Relaxed structures from a DFT study of an adlayer of NO on Si-terminated hexagonal MoSi2(10-11)

They can include metastable forms and reference structures, such as a clean host or a free molecule. Learned potentials proposed many of the starting structures, and made any amorphous part.

A slab (Mo18N8O8Si42), relaxed in rev-vdW-DF2 with the first 27 atoms held:
76
Lattice="10.3614 0 0 -1.1248 10.3002 0 0 0 22.5" pbc="T T F"
Si 4.466 0.665 6
Si 9.451 2.389 6.018
Si 7.545 4.098 6
Si 2.169 5.822 6.018
Si 0.262 7.532 6
Si 5.248 9.255 6.018
Si 1.502 1.751 6.596
Si 4.58 5.184 6.596
Si 7.659 8.617 6.596
Si 7.383 1.099 7.139
Mo 5.476 2.832 7.148
Si 0.1 4.532 7.139
Mo 8.555 6.265 7.148
Si 3.179 7.965 7.139
Mo 1.273 9.699 7.148
Mo 9.818 0.487 7.717
Mo 2.536 3.92 7.717
Mo 5.614 7.354 7.717
Si 3.408 1.566 8.296
Mo 8.417 3.292 8.287
Si 6.487 4.999 8.296
Mo 1.134 6.726 8.287
Si -0.796 8.433 8.296
Mo 4.213 10.159 8.287
Si 0.491 2.657 8.839
Si 3.57 6.09 8.839
Si 6.649 9.524 8.839
Si 1.389 0.366 9.285
Si 4.507 3.745 9.329
Si 6.37 2.067 9.428
Si 9.429 5.589 9.405
Si 7.535 7.23 9.372
Si 2.144 8.957 9.387
Si 1.451 4.858 9.922
Si 8.747 1.439 10.031
Si 4.54 8.318 10.067
Si 0.048 7.7 10.544
Mo 8.5 9.382 10.539
Si 4.339 0.727 10.576
Mo 2.332 2.521 10.624
Si 7.421 4.197 10.622
Mo 5.445 5.863 10.657
Mo 9.836 3.661 11.016
Mo 2.488 7.045 11.073
Mo 6.785 0.199 11.211
Si 3.396 4.615 11.506
Mo 1.028 9.916 11.517
Mo 5.307 2.899 11.629
Si 0.292 1.215 11.657
Mo 8.364 6.517 11.766
Si 6.253 8.055 11.825
Si 0.61 5.809 12.223
Si 7.954 2.09 12.569
Si 3.495 1.589 12.713
Si 2.893 8.91 12.662
N 9.78 2.393 12.804
Si 7.547 9.915 12.766
Si 1.457 3.64 12.886
Si 6.368 5.252 12.894
Si 4.085 6.673 12.921
N -0.543 6.66 13.176
O 4.433 9.39 13.21
N 6.593 2.832 13.325
N 3.152 4.325 13.32
N 5.164 8.043 13.317
N 7.29 6.61 13.63
Si -0.033 9.227 13.617
N 1.691 9.735 13.749
O 0.336 2.817 13.904
O 6.679 4.088 14.053
O 3.535 5.491 14.075
O -0.282 7.649 14.132
O 3.238 0.782 14.206
N 8.021 10.251 14.359
O -0.953 10.151 14.658
O 7.568 6.958 14.756

A slab (Mo18N9O9Si42), relaxed in rev-vdW-DF2 with the first 27 atoms held:
78
Lattice="10.3614 0 0 -1.1248 10.3002 0 0 0 22.5" pbc="T T F"
Si 4.466 0.665 6
Si 9.451 2.389 6.018
Si 7.545 4.098 6
Si 2.169 5.822 6.018
Si 0.262 7.532 6
Si 5.248 9.255 6.018
Si 1.502 1.751 6.596
Si 4.58 5.184 6.596
Si 7.659 8.617 6.596
Si 7.383 1.099 7.139
Mo 5.476 2.832 7.148
Si 0.1 4.532 7.139
Mo 8.555 6.265 7.148
Si 3.179 7.965 7.139
Mo 1.273 9.699 7.148
Mo 9.818 0.487 7.717
Mo 2.536 3.92 7.717
Mo 5.614 7.354 7.717
Si 3.408 1.566 8.296
Mo 8.417 3.292 8.287
Si 6.487 4.999 8.296
Mo 1.134 6.726 8.287
Si -0.796 8.433 8.296
Mo 4.213 10.159 8.287
Si 0.491 2.657 8.839
Si 3.57 6.09 8.839
Si 6.649 9.524 8.839
Si 1.392 0.369 9.26
Si 4.461 3.802 9.345
Si 6.34 2.111 9.424
Si 7.508 7.218 9.364
Si 2.143 8.933 9.386
Si 9.442 5.6 9.454
Si 8.723 1.443 9.976
Si 1.504 4.885 10.03
Si 4.566 8.322 10.109
Mo 8.487 9.39 10.501
Si 4.318 0.749 10.556
Mo 2.336 2.5 10.566
Mo 5.454 5.906 10.554
Si 0.053 7.682 10.622
Si 7.387 4.207 10.669
Mo 9.848 3.644 11.014
Mo 6.765 0.229 11.188
Mo 2.549 7.084 11.176
Mo 1.009 9.941 11.491
Si 0.224 1.147 11.565
Mo 5.257 2.99 11.621
Mo 8.268 6.488 11.714
Si 3.37 4.736 11.867
Si 6.249 8.022 11.899
Si 7.82 2.16 12.474
Si 0.741 5.862 12.515
Si 2.953 9.14 12.564
Si 3.433 1.706 12.703
N 9.647 2.233 12.698
Si 1.255 3.299 12.785
Si 7.548 9.91 12.755
N -0.575 6.886 12.95
O 4.5 9.745 13.002
Si 5.786 5.052 13.24
N 2.427 4.373 13.449
Si 3.997 7.092 13.384
N 5.202 8.415 13.382
N 6.057 3.353 13.471
N 7.514 5.759 13.473
Si -0.025 9.323 13.617
N 1.716 9.829 13.733
O 0.136 2.624 13.858
O 7.34 2.899 13.904
O 1.472 5.385 13.982
O -0.5 7.774 14.04
O 3.174 0.896 14.193
N 5.079 6.089 14.392
N 8.022 10.232 14.356
O 8.019 5.599 14.574
O -0.949 10.242 14.648
O 3.681 6.356 14.857

A slab (Mo18N9O9Si42), relaxed in rev-vdW-DF2 with the first 27 atoms held:
78
Lattice="10.3614 0 0 -1.1248 10.3002 0 0 0 22.5" pbc="T T F"
Si 4.466 0.665 6
Si 9.451 2.389 6.018
Si 7.545 4.098 6
Si 2.169 5.822 6.018
Si 0.262 7.532 6
Si 5.248 9.255 6.018
Si 1.502 1.751 6.596
Si 4.58 5.184 6.596
Si 7.659 8.617 6.596
Si 7.383 1.099 7.139
Mo 5.476 2.832 7.148
Si 0.1 4.532 7.139
Mo 8.555 6.265 7.148
Si 3.179 7.965 7.139
Mo 1.273 9.699 7.148
Mo 9.818 0.487 7.717
Mo 2.536 3.92 7.717
Mo 5.614 7.354 7.717
Si 3.408 1.566 8.296
Mo 8.417 3.292 8.287
Si 6.487 4.999 8.296
Mo 1.134 6.726 8.287
Si -0.796 8.433 8.296
Mo 4.213 10.159 8.287
Si 0.491 2.657 8.839
Si 3.57 6.09 8.839
Si 6.649 9.524 8.839
Si 1.398 0.366 9.266
Si 6.346 2.111 9.419
Si 4.475 3.794 9.358
Si 9.467 5.581 9.443
Si 7.521 7.193 9.356
Si 2.129 8.944 9.379
Si 8.736 1.439 9.975
Si 1.51 4.87 10.016
Si 4.542 8.338 10.045
Si 4.314 0.741 10.562
Mo 2.329 2.487 10.589
Si 7.398 4.217 10.638
Mo 5.438 5.938 10.601
Si 0.03 7.672 10.623
Mo 8.444 9.358 10.56
Mo 9.854 3.631 11.029
Mo 2.524 7.07 11.111
Mo 6.756 0.274 11.182
Mo 1.033 9.906 11.498
Si 0.26 1.124 11.565
Mo 5.275 2.97 11.617
Si 6.357 8.125 11.696
Si 3.36 4.647 11.842
Mo 8.268 6.479 11.768
Si 7.856 2.241 12.425
Si 0.835 5.864 12.565
Si 2.95 9.065 12.621
Si 3.471 1.679 12.725
N 9.692 2.205 12.697
Si 1.259 3.31 12.797
Si 4.278 7.007 12.832
Si 7.532 10.028 12.809
Si 5.99 5.125 12.982
N -0.552 6.797 12.992
O 4.519 9.693 13.006
N 5.337 8.397 13.224
N 6.173 3.476 13.45
N 2.46 4.372 13.458
N 7.329 6.289 13.608
Si -0.023 9.273 13.617
O 7.488 3.032 13.846
N 1.717 9.784 13.753
O 0.164 2.6 13.869
O 1.66 5.486 14.019
N 4.832 5.861 14.125
O -0.471 7.714 14.059
O 3.187 0.85 14.204
N 8.028 10.217 14.418
O -0.927 10.193 14.66
O 7.515 6.421 14.798
O 5.01 6.062 15.345

A slab (Mo18N10O10Si42), relaxed in rev-vdW-DF2 with the first 27 atoms held:
80
Lattice="10.3614 0 0 -1.1248 10.3002 0 0 0 22.5" pbc="T T F"
Si 4.466 0.665 6
Si 9.451 2.389 6.018
Si 7.545 4.098 6
Si 2.169 5.822 6.018
Si 0.262 7.532 6
Si 5.248 9.255 6.018
Si 1.502 1.751 6.596
Si 4.58 5.184 6.596
Si 7.659 8.617 6.596
Si 7.383 1.099 7.139
Mo 5.476 2.832 7.148
Si 0.1 4.532 7.139
Mo 8.555 6.265 7.148
Si 3.179 7.965 7.139
Mo 1.273 9.699 7.148
Mo 9.818 0.487 7.717
Mo 2.536 3.92 7.717
Mo 5.614 7.354 7.717
Si 3.408 1.566 8.296
Mo 8.417 3.292 8.287
Si 6.487 4.999 8.296
Mo 1.134 6.726 8.287
Si -0.796 8.433 8.296
Mo 4.213 10.159 8.287
Si 0.491 2.657 8.839
Si 3.57 6.09 8.839
Si 6.649 9.524 8.839
Si 1.42 0.328 9.268
Si 4.484 3.805 9.301
Si 6.367 2.109 9.426
Si 9.427 5.542 9.44
Si 7.53 7.214 9.36
Si 2.19 8.931 9.409
Si 8.721 1.489 10.041
Si 1.423 4.894 10.052
Si 4.554 8.383 10.095
Mo 2.309 2.511 10.501
Mo 5.409 6.005 10.484
Mo 8.501 9.43 10.528
Si 4.287 0.766 10.639
Si 7.298 4.318 10.646
Si 0.011 7.63 10.609
Mo 2.533 7.043 11.139
Mo 6.781 0.304 11.222
Mo 9.773 3.627 11.238
Si 0.424 1.165 11.463
Mo 5.181 3.013 11.559
Si 3.395 4.673 11.621
Mo 1.108 9.843 11.591
Mo 8.278 6.529 11.682
Si 6.466 8.232 11.748
Si 7.484 2.646 12.426
Si 1.456 3.368 12.737
Si 3.002 8.841 12.734
Si 4.646 6.746 12.794
Si 8.782 0.427 12.865
N 9.943 1.976 12.886
Si -0.002 5.554 12.907
O 1.665 6.032 13.006
O 4.535 9.502 13.144
Si 2.942 1.137 13.248
N 2.451 4.763 13.189
N 4.179 2.34 13.34
N -0.643 7.194 13.282
N 5.459 8.281 13.26
N 7.291 6.28 13.499
Si -0.283 8.901 13.54
Si 5.654 3.992 13.753
N 1.573 9.131 13.829
O 0.64 2.35 13.886
N 8.331 9.498 13.859
N 7.383 3.493 14.104
N 5.05 5.628 14.202
O -0.52 6.144 14.406
O 2.977 0.1 14.585
O 4.723 2.798 14.571
O 7.416 6.551 14.628
O -0.87 9.845 14.785
O 8.206 3.678 15.018
O 5.304 6.085 15.358

A slab (Mo18N10O10Si42), relaxed in rev-vdW-DF2 with the first 27 atoms held:
80
Lattice="10.3614 0 0 -1.1248 10.3002 0 0 0 22.5" pbc="T T F"
Si 4.466 0.665 6
Si 9.451 2.389 6.018
Si 7.545 4.098 6
Si 2.169 5.822 6.018
Si 0.262 7.532 6
Si 5.248 9.255 6.018
Si 1.502 1.751 6.596
Si 4.58 5.184 6.596
Si 7.659 8.617 6.596
Si 7.383 1.099 7.139
Mo 5.476 2.832 7.148
Si 0.1 4.532 7.139
Mo 8.555 6.265 7.148
Si 3.179 7.965 7.139
Mo 1.273 9.699 7.148
Mo 9.818 0.487 7.717
Mo 2.536 3.92 7.717
Mo 5.614 7.354 7.717
Si 3.408 1.566 8.296
Mo 8.417 3.292 8.287
Si 6.487 4.999 8.296
Mo 1.134 6.726 8.287
Si -0.796 8.433 8.296
Mo 4.213 10.159 8.287
Si 0.491 2.657 8.839
Si 3.57 6.09 8.839
Si 6.649 9.524 8.839
Si 1.43 0.323 9.272
Si 4.483 3.802 9.316
Si 6.355 2.107 9.388
Si 9.447 5.543 9.422
Si 7.532 7.207 9.393
Si 2.167 8.928 9.401
Si 8.723 1.398 9.943
Si 1.457 4.879 10.035
Si 4.524 8.34 10.077
Si 4.34 0.721 10.45
Mo 2.334 2.461 10.581
Si 7.354 4.253 10.557
Mo 5.382 5.945 10.6
Si 0.03 7.607 10.581
Mo 8.521 9.338 10.781
Mo 6.753 0.299 11.145
Mo 9.802 3.601 11.117
Mo 2.48 7.077 11.148
Si 0.331 1.226 11.431
Mo 5.269 2.956 11.551
Mo 1.125 9.962 11.563
Si 3.353 4.601 11.668
Mo 8.196 6.398 11.702
Si 6.395 8.193 11.724
Si 7.711 2.46 12.263
Si 3.628 1.454 12.652
Si 8.726 0.272 12.844
N 9.718 2.04 12.765
Si 0.022 5.387 12.827
Si 4.347 7.053 12.803
Si 2.885 9.07 12.91
Si 1.549 3.176 13.022
Si 5.829 5.037 12.98
O 1.625 6.003 12.962
O 4.529 9.656 13.087
N 2.422 4.75 13.224
N 5.413 8.407 13.241
N -0.752 6.908 13.255
Si -0.893 8.63 13.287
N 6.113 3.407 13.46
N 7.151 6.209 13.53
N 0.662 9.421 13.456
O 7.48 3.033 13.818
O 0.246 2.42 13.877
N 2.869 2.284 14.061
N 4.738 5.853 14.137
O -0.606 5.842 14.336
O 1.796 8.987 14.251
N 7.834 10.176 14.512
O 8.47 8.94 14.629
O 7.322 6.424 14.713
O 3.145 2.432 15.249
O 5.024 6.112 15.321

A slab (Mo18N10O10Si42), relaxed in rev-vdW-DF2 with the first 27 atoms held:
80
Lattice="10.3614 0 0 -1.1248 10.3002 0 0 0 22.5" pbc="T T F"
Si 4.466 0.665 6
Si 9.451 2.389 6.018
Si 7.545 4.098 6
Si 2.169 5.822 6.018
Si 0.262 7.532 6
Si 5.248 9.255 6.018
Si 1.502 1.751 6.596
Si 4.58 5.184 6.596
Si 7.659 8.617 6.596
Si 7.383 1.099 7.139
Mo 5.476 2.832 7.148
Si 0.1 4.532 7.139
Mo 8.555 6.265 7.148
Si 3.179 7.965 7.139
Mo 1.273 9.699 7.148
Mo 9.818 0.487 7.717
Mo 2.536 3.92 7.717
Mo 5.614 7.354 7.717
Si 3.408 1.566 8.296
Mo 8.417 3.292 8.287
Si 6.487 4.999 8.296
Mo 1.134 6.726 8.287
Si -0.796 8.433 8.296
Mo 4.213 10.159 8.287
Si 0.491 2.657 8.839
Si 3.57 6.09 8.839
Si 6.649 9.524 8.839
Si 1.393 0.382 9.308
Si 4.48 3.821 9.27
Si 7.545 7.23 9.338
Si 6.383 2.111 9.389
Si 9.426 5.535 9.429
Si 2.15 8.921 9.434
Si 8.728 1.449 10.104
Si 1.43 4.88 10.093
Si 4.527 8.371 10.093
Si 4.247 0.764 10.494
Mo 5.418 6.012 10.46
Si 0.07 7.607 10.537
Mo 8.551 9.399 10.55
Mo 2.292 2.501 10.663
Si 7.295 4.3 10.674
Mo 6.692 0.262 11.097
Mo 9.725 3.665 11.195
Mo 2.544 7.078 11.175
Mo 5.179 2.976 11.45
Mo 0.936 9.846 11.521
Si 3.465 4.709 11.628
Si 0.312 1.313 11.673
Mo 8.274 6.537 11.654
Si 6.542 8.281 11.696
Si 7.404 2.523 12.329
Si 4.827 6.707 12.803
Si 0.068 5.446 12.851
Si 3.096 8.777 12.92
Si 3.881 1.616 12.992
O 1.708 6.004 12.985
Si -0.756 8.765 13.032
O 4.683 9.482 13.009
N 9.946 2.285 13.075
N 2.624 4.883 13.228
N -0.601 7.034 13.214
N 5.598 8.303 13.227
N 2.166 10.287 13.158
Si 2.023 3.209 13.33
N 7.322 6.358 13.472
Si 5.489 3.749 13.829
N 7.143 3.125 13.986
Si 8.734 1.328 14.052
O 0.58 2.768 14.067
N 5.261 5.568 14.169
O -0.502 6.047 14.349
O 2.299 9.318 14.325
N 3.246 2.468 14.395
O 8.805 9.199 14.439
O 7.505 6.615 14.599
N 8.088 10.266 14.883
O 7.909 2.42 15.031
O 4.331 3.248 14.972
O 5.48 5.987 15.332

A slab (Mo18N10O10Si42), relaxed in rev-vdW-DF2 with the first 27 atoms held:
80
Lattice="10.3614 0 0 -1.1248 10.3002 0 0 0 22.5" pbc="T T F"
Si 4.466 0.665 6
Si 9.451 2.389 6.018
Si 7.545 4.098 6
Si 2.169 5.822 6.018
Si 0.262 7.532 6
Si 5.248 9.255 6.018
Si 1.502 1.751 6.596
Si 4.58 5.184 6.596
Si 7.659 8.617 6.596
Si 7.383 1.099 7.139
Mo 5.476 2.832 7.148
Si 0.1 4.532 7.139
Mo 8.555 6.265 7.148
Si 3.179 7.965 7.139
Mo 1.273 9.699 7.148
Mo 9.818 0.487 7.717
Mo 2.536 3.92 7.717
Mo 5.614 7.354 7.717
Si 3.408 1.566 8.296
Mo 8.417 3.292 8.287
Si 6.487 4.999 8.296
Mo 1.134 6.726 8.287
Si -0.796 8.433 8.296
Mo 4.213 10.159 8.287
Si 0.491 2.657 8.839
Si 3.57 6.09 8.839
Si 6.649 9.524 8.839
Si 1.428 0.33 9.27
Si 4.482 3.796 9.341
Si 6.339 2.1 9.402
Si 9.466 5.546 9.427
Si 7.542 7.205 9.361
Si 2.153 8.915 9.42
Si 8.738 1.465 9.961
Si 1.473 4.897 10.058
Si 4.523 8.352 10.059
Mo 8.476 9.429 10.511
Si 4.287 0.767 10.591
Mo 2.351 2.475 10.554
Si 7.383 4.279 10.587
Mo 5.417 5.962 10.589
Si 0.02 7.649 10.593
Mo 6.776 0.31 11.157
Mo 9.835 3.616 11.162
Mo 2.519 7.06 11.209
Si 0.352 1.195 11.436
Mo 1.001 9.851 11.548
Mo 5.282 2.977 11.594
Si 3.393 4.624 11.708
Mo 8.251 6.489 11.715
Si 6.444 8.229 11.664
Si 7.742 2.423 12.299
Si 8.815 0.169 12.764
N 9.737 1.968 12.805
Si 4.412 7.093 12.783
Si 2.962 9.127 12.828
Si 1.45 3.225 12.92
Si 5.973 5.161 12.933
Si 0.011 5.469 12.879
O 4.603 9.752 12.939
Si 3.522 1.958 13.131
O 1.654 5.981 13.052
N 5.434 8.501 13.181
N 2.913 0.323 13.333
N 2.414 4.698 13.257
N -0.682 7.042 13.294
N 6.21 3.529 13.429
Si -0.494 8.793 13.372
N 7.207 6.41 13.54
O 7.526 3.06 13.837
O 0.303 2.379 13.9
N 8.296 9.417 14.004
N 4.856 5.931 14.113
O 2.333 9.637 14.321
O -0.624 5.954 14.375
O 7.338 6.66 14.715
O -0.765 9.697 14.767
N 4.119 2.245 14.88
O 4.8 3.106 15.299
O 5.145 6.224 15.296

A slab (Mo18N11O11Si42), relaxed in rev-vdW-DF2 with the first 27 atoms held:
82
Lattice="10.3614 0 0 -1.1248 10.3002 0 0 0 22.5" pbc="T T F"
Si 4.466 0.665 6
Si 9.451 2.389 6.018
Si 7.545 4.098 6
Si 2.169 5.822 6.018
Si 0.262 7.532 6
Si 5.248 9.255 6.018
Si 1.502 1.751 6.596
Si 4.58 5.184 6.596
Si 7.659 8.617 6.596
Si 7.383 1.099 7.139
Mo 5.476 2.832 7.148
Si 0.1 4.532 7.139
Mo 8.555 6.265 7.148
Si 3.179 7.965 7.139
Mo 1.273 9.699 7.148
Mo 9.818 0.487 7.717
Mo 2.536 3.92 7.717
Mo 5.614 7.354 7.717
Si 3.408 1.566 8.296
Mo 8.417 3.292 8.287
Si 6.487 4.999 8.296
Mo 1.134 6.726 8.287
Si -0.796 8.433 8.296
Mo 4.213 10.159 8.287
Si 0.491 2.657 8.839
Si 3.57 6.09 8.839
Si 6.649 9.524 8.839
Si 4.473 3.82 9.26
Si 7.562 7.216 9.329
Si 1.398 0.349 9.351
Si 6.367 2.103 9.388
Si 9.441 5.535 9.427
Si 2.165 8.941 9.423
Si 8.707 1.459 10.095
Si 1.427 4.877 10.081
Si 4.528 8.372 10.082
Si 4.248 0.75 10.502
Mo 5.413 5.997 10.452
Si 7.285 4.271 10.643
Si 0.073 7.641 10.564
Mo 8.535 9.388 10.585
Mo 2.265 2.5 10.677
Mo 6.696 0.244 11.099
Mo 9.715 3.672 11.206
Mo 2.549 7.11 11.16
Mo 5.159 2.99 11.438
Si 3.44 4.715 11.624
Mo 8.274 6.457 11.618
Si 6.54 8.213 11.601
Si 0.255 1.297 11.652
Mo 1.021 9.901 11.654
Si 7.364 2.524 12.336
Si 4.896 6.646 12.804
Si 0.037 5.547 12.858
O 1.694 6.071 12.95
Si 3.292 8.745 12.909
Si 3.837 1.661 12.951
Si 9.015 8.768 12.996
O 4.872 9.433 13.036
N 9.908 2.251 13.086
N 2.504 10.269 13.141
N 2.574 4.925 13.215
N -0.632 7.174 13.184
N 5.732 8.211 13.191
Si 1.953 3.255 13.312
N 7.331 6.173 13.444
N 0.007 9.981 13.432
Si 5.44 3.719 13.83
Si 8.624 1.34 14.033
N 7.123 3.172 13.989
O 0.524 2.777 14.054
N 5.206 5.516 14.186
N 3.169 2.487 14.348
O -0.47 6.216 14.346
O 2.505 9.298 14.314
O 8.136 9.018 14.435
O 1.24 0.156 14.552
O 7.528 6.361 14.583
N 7.837 10.233 14.926
O 7.881 2.468 15.04
O 4.3 3.168 14.972
O 5.492 5.933 15.338

A slab (Mo18N11O11Si42), relaxed in rev-vdW-DF2 with the first 27 atoms held:
82
Lattice="10.3614 0 0 -1.1248 10.3002 0 0 0 22.5" pbc="T T F"
Si 4.466 0.665 6
Si 9.451 2.389 6.018
Si 7.545 4.098 6
Si 2.169 5.822 6.018
Si 0.262 7.532 6
Si 5.248 9.255 6.018
Si 1.502 1.751 6.596
Si 4.58 5.184 6.596
Si 7.659 8.617 6.596
Si 7.383 1.099 7.139
Mo 5.476 2.832 7.148
Si 0.1 4.532 7.139
Mo 8.555 6.265 7.148
Si 3.179 7.965 7.139
Mo 1.273 9.699 7.148
Mo 9.818 0.487 7.717
Mo 2.536 3.92 7.717
Mo 5.614 7.354 7.717
Si 3.408 1.566 8.296
Mo 8.417 3.292 8.287
Si 6.487 4.999 8.296
Mo 1.134 6.726 8.287
Si -0.796 8.433 8.296
Mo 4.213 10.159 8.287
Si 0.491 2.657 8.839
Si 3.57 6.09 8.839
Si 6.649 9.524 8.839
Si 1.427 0.331 9.346
Si 4.465 3.789 9.319
Si 7.562 7.203 9.347
Si 6.343 2.089 9.384
Si 9.469 5.552 9.439
Si 2.165 8.95 9.44
Si 8.783 1.386 9.961
Si 1.473 4.907 10.088
Si 4.512 8.376 10.058
Si 7.29 4.363 10.516
Mo 5.386 6.004 10.467
Si 4.26 0.802 10.624
Mo 2.277 2.516 10.566
Si 0.072 7.645 10.605
Mo 8.534 9.338 10.606
Mo 6.764 0.262 11.096
Mo 9.764 3.62 11.149
Mo 2.535 7.121 11.23
Si 0.284 1.213 11.592
Mo 5.237 2.996 11.562
Si 6.491 8.183 11.59
Si 3.475 4.689 11.691
Mo 8.233 6.386 11.655
Mo 1.067 9.919 11.695
Si 7.615 2.522 11.884
Si 4.622 6.859 12.703
Si 0.011 5.42 12.912
Si 3.166 9.007 12.904
N 9.825 2.072 12.993
Si 1.844 3.065 13.049
O 1.659 5.945 13.049
Si 8.98 8.624 13.041
O 4.803 9.58 12.961
N 5.6 8.301 13.146
N 2.502 4.74 13.223
N 7.103 5.601 13.217
N -0.755 7.002 13.226
N 3.506 0.285 13.305
N 6.958 3.001 13.447
Si 4.016 1.966 13.461
N -0.022 9.822 13.463
Si 8.387 0.942 13.586
O 0.496 2.554 13.972
Si 5.984 4.402 14.004
N 4.769 5.856 14.224
O 7.233 1.931 14.384
O -0.614 6.03 14.376
O 2.541 9.517 14.388
O 8.055 8.796 14.451
O 7.296 5.404 14.599
O 0.066 10.286 14.588
N 7.556 10.019 14.742
N 4.427 2.408 15.112
O 5.129 3.511 15.299
O 4.536 6.327 15.334

A slab (Mo18N11O11Si42), relaxed in rev-vdW-DF2 with the first 27 atoms held:
82
Lattice="10.3614 0 0 -1.1248 10.3002 0 0 0 22.5" pbc="T T F"
Si 4.466 0.665 6
Si 9.451 2.389 6.018
Si 7.545 4.098 6
Si 2.169 5.822 6.018
Si 0.262 7.532 6
Si 5.248 9.255 6.018
Si 1.502 1.751 6.596
Si 4.58 5.184 6.596
Si 7.659 8.617 6.596
Si 7.383 1.099 7.139
Mo 5.476 2.832 7.148
Si 0.1 4.532 7.139
Mo 8.555 6.265 7.148
Si 3.179 7.965 7.139
Mo 1.273 9.699 7.148
Mo 9.818 0.487 7.717
Mo 2.536 3.92 7.717
Mo 5.614 7.354 7.717
Si 3.408 1.566 8.296
Mo 8.417 3.292 8.287
Si 6.487 4.999 8.296
Mo 1.134 6.726 8.287
Si -0.796 8.433 8.296
Mo 4.213 10.159 8.287
Si 0.491 2.657 8.839
Si 3.57 6.09 8.839
Si 6.649 9.524 8.839
Si 1.369 0.372 9.354
Si 6.396 2.099 9.371
Si 4.475 3.748 9.411
Si 9.454 5.571 9.446
Si 7.551 7.213 9.366
Si 2.135 8.967 9.37
Si 8.75 1.466 10.03
Si 1.474 4.897 10.056
Si 4.512 8.291 10.055
Si 4.251 0.733 10.534
Si 7.381 4.163 10.502
Mo 8.505 9.397 10.514
Mo 2.355 2.524 10.637
Mo 5.469 5.887 10.63
Si 0.055 7.618 10.652
Mo 6.673 0.251 11.029
Mo 2.522 7.111 11.027
Mo 9.756 3.692 11.129
Mo 1.008 9.927 11.621
Mo 5.437 2.863 11.686
Si 3.416 4.7 11.655
Si 6.372 8.198 11.685
Si 0.1 1.271 11.797
Mo 8.334 6.597 11.775
N 7.23 1.605 12.409
Si 3.011 9.056 12.532
Si 3.033 1.459 12.889
Si 7.968 3.254 12.868
N 0.404 4.452 12.867
Si 6.268 4.975 12.883
Si 8.831 8.822 12.869
Si 0.234 6.255 12.99
Si 4.337 6.735 12.985
O 4.558 9.498 13.113
Si 1.929 3.658 13.153
N 2.702 7.409 13.207
N 5.347 8.208 13.178
Si 8.614 1.064 13.408
N 4.654 2.06 13.396
N 0.13 9.422 13.448
N 7.616 6.208 13.628
O 1.524 6.924 13.915
O -0.24 5.036 14.122
N 7.849 9.746 14.138
N 1.965 2.17 14.236
N 5.071 5.518 14.154
O 8.563 2.487 14.277
O 5.164 1.975 14.526
O 0.459 9.491 14.631
N 2.426 4.546 14.808
O 7.715 6.359 14.818
O 5.267 5.651 15.383
O 8.034 9.58 15.376
O 2.25 2.043 15.454
O 2.788 4.039 15.79

A slab (Mo18N12O12Si42), relaxed in rev-vdW-DF2 with the first 27 atoms held:
84
Lattice="10.3614 0 0 -1.1248 10.3002 0 0 0 22.5" pbc="T T F"
Si 4.466 0.665 6
Si 9.451 2.389 6.018
Si 7.545 4.098 6
Si 2.169 5.822 6.018
Si 0.262 7.532 6
Si 5.248 9.255 6.018
Si 1.502 1.751 6.596
Si 4.58 5.184 6.596
Si 7.659 8.617 6.596
Si 7.383 1.099 7.139
Mo 5.476 2.832 7.148
Si 0.1 4.532 7.139
Mo 8.555 6.265 7.148
Si 3.179 7.965 7.139
Mo 1.273 9.699 7.148
Mo 9.818 0.487 7.717
Mo 2.536 3.92 7.717
Mo 5.614 7.354 7.717
Si 3.408 1.566 8.296
Mo 8.417 3.292 8.287
Si 6.487 4.999 8.296
Mo 1.134 6.726 8.287
Si -0.796 8.433 8.296
Mo 4.213 10.159 8.287
Si 0.491 2.657 8.839
Si 3.57 6.09 8.839
Si 6.649 9.524 8.839
Si 1.408 0.343 9.326
Si 4.478 3.784 9.318
Si 7.537 7.21 9.345
Si 6.354 2.089 9.41
Si 9.449 5.524 9.361
Si 2.172 8.951 9.399
Si 1.502 4.905 10.031
Si 8.714 1.437 10.067
Si 4.542 8.345 10.092
Mo 2.284 2.506 10.54
Mo 5.429 5.951 10.541
Si 0.071 7.684 10.512
Si 4.219 0.794 10.551
Si 7.297 4.201 10.569
Mo 8.421 9.345 10.664
Mo 9.787 3.683 11.192
Mo 2.559 7.086 11.174
Mo 6.605 0.23 11.266
Mo 5.22 3.04 11.625
Mo 8.374 6.417 11.591
Mo 1.083 9.883 11.619
Si 0.251 1.175 11.669
Si 3.338 4.661 11.661
Si 6.445 8.061 11.723
Si 0.291 5.825 12.126
Si 3.312 9.277 12.342
N 8.638 3.229 12.615
Si 7.201 2.359 12.86
Si 9.166 8.333 12.911
N 4.682 10.116 12.95
Si 2.707 1.604 13.025
Si 5.95 4.945 12.996
Si 4.486 6.905 13.043
Si 1.246 3.494 13.059
O 1.681 6.145 13.11
N 2.431 4.815 13.22
Si 8.693 0.181 13.251
O 10.04 1.159 13.256
O 5.795 7.919 13.279
N 4.332 2.394 13.407
N 7.647 5.757 13.42
N 0.492 8.812 13.353
N 7.523 1.183 14.249
N 8.17 9.053 14.24
O 1.125 8.378 14.338
O 8.168 5.712 14.524
O 4.742 2.422 14.582
O 6.538 0.533 14.726
N 0.333 3.669 14.683
N 2.032 0.745 14.785
O 9.568 3.321 14.835
N 5.644 4.945 14.863
N 4.261 6.54 14.933
O 2.827 0.133 15.384
O 3.292 6.243 15.543
O 8.352 9.083 15.48
O 6.466 4.948 15.717
